Tetragonal CsBaTeF from first principles

This crystal was derived from NaBaTeF (P4/nmm; itself a constructed crystal) by replacing Na by Cs.

Method
Structure relaxed by HSE06 in the program VASP. Also run on that structure: rSCAN (GPAW). Relaxed separately: r2SCAN (VASP) and the machine-learned potential PET-MAD-S 1.6+D3(BJ).

Computing times, on virtual CPUs of a shared Intel Xeon server
Method | k-points | One run
HSE06 (VASP) | 4×4×2 | not given
r2SCAN (VASP) | 6×6×3 | not given
rSCAN (GPAW) | 6×6×3 | 5.7 min on 2 CPUs
LMBJ (VASP) | 6×6×3 | not given
RS-DDH (VASP) | 3×3×2 | not given
PET-MAD-S 1.6+D3(BJ) | n/a | under 1 s on 1 CPU
One run is the wall time to compute the 8-atom cell from scratch, at fixed geometry with those k-points, plus any analysis of its bands, orbitals and charges, which differs between methods. One run of RS-DDH (VASP) leaves out the run for its permittivity. Semilocal runs correct the energies, forces and stresses of HSE06 (VASP) for a coarse k-mesh, and a single run's time leaves them out.

Spin-orbit coupling is left out of the properties listed below, though the crystal holds Te. The HSE06 k-mesh is coarse, which can put its gap about 0.05 eV off.

Properties
Property | Method and value
Band gap (eV) | HSE06 gives 2.06, r2SCAN gives 1.55, rSCAN gives 1.58
Formation energy (eV/atom) | HSE06 gives −2.249, r2SCAN gives −2.380, PET-MAD-S 1.6+D3(BJ) gives −2.436
Volume per atom (Å³) | HSE06 gives 34.54, r2SCAN gives 34.50, PET-MAD-S 1.6+D3(BJ) gives 33.75
Bulk modulus (GPa) | PET-MAD-S 1.6+D3(BJ) gives 26
Harmonic-mean electron mass (m_e) | r2SCAN gives 0.778

In HSE06 the gap is direct; the valence edge is mainly Te p; the conduction edge is mainly Cs d and Te p.

Stability
At 0 K, PET-MAD-S 1.6+D3(BJ) finds no imaginary vibration in a supercell of 32 atoms.

Structure
The crystal is tetragonal (P4/nmm). Its primitive cell in POSCAR format:
CsBaTeF
1.0
5.0364 0 0
0 5.0364 0
0 0 10.893
F Cs Te Ba
2 2 2 2
Direct
0 0 0.5
0.5 0.5 0.5
0 0 0
0.5 0.5 0
0.5 0 0.7553
0 0.5 0.2447
0.5 0 0.4043
0 0.5 0.5957

Ba has 4 F at 2.73 and 1 Te at 3.82 Å.